Crystal record: Li5PH2 (P4/mmm)

This crystal was built from Na5PH2 (P4/mmm; itself a randomly generated crystal) by replacing Na by Li.

We optimised the atoms and lattice with plane-wave PBE+D3(BJ) in Quantum ESPRESSO, keeping the symmetry. We then ran the hybrid HSE06@PBE (GPAW) on the result. For comparison we relaxed it with the machine-learned potential PET-OMat-S+D3(BJ).

Computing times, on virtual CPUs of a shared server
Method | k-points | One run
PBE+D3(BJ) (Quantum ESPRESSO) | 6×6×4 | 49 s on 1 CPU
r2SCAN+D3(BJ) (VASP) | 6×6×4 | not given
HSE06@PBE (GPAW) | 4×4×2 | not given
PET-OMat-S+D3(BJ) | n/a | 1.4 s on 1 CPU
One run is the wall time to compute the 8-atom cell from scratch, at fixed geometry with those k-points, plus any analysis of its bands, orbitals and charges, which differs between methods.

A machine-learned potential finds that this structure, once disturbed, distorts and gains at least 99 meV per atom. The formation energy's elemental references include orthorhombic P.

The crystal is tetragonal (P4/mmm). Its primitive cell in POSCAR format:
Li5PH2
1.0
3.8631 0 0
0 3.8631 0
0 0 6.7081
H Li P
2 5 1
Direct
0.5 0.5 0.2116
0.5 0.5 0.7884
0.5 0 0.2691
0 0.5 0.2691
0.5 0 0.7309
0 0.5 0.7309
0.5 0.5 0.5
0 0 0.5

At 0 K, PBE+D3(BJ) finds no imaginary vibration at the zone centre, though PET-OMat-S+D3(BJ) finds it unstable against strain.

Band gap (eV): PBE+D3(BJ) gives 0.72, HSE06@PBE gives 1.28
Formation energy (eV/atom): PBE+D3(BJ) gives −0.503, PET-OMat-S+D3(BJ) gives −0.506
Volume per atom (Å³): PBE+D3(BJ) gives 12.51, PET-OMat-S+D3(BJ) gives 12.33
Highest TO phonon at Γ (cm⁻¹): PBE+D3(BJ) gives 923, PET-OMat-S+D3(BJ) gives 928

In PBE+D3(BJ) the gap is nearly direct; the valence edge is mainly P p; the conduction edge is mainly Li p.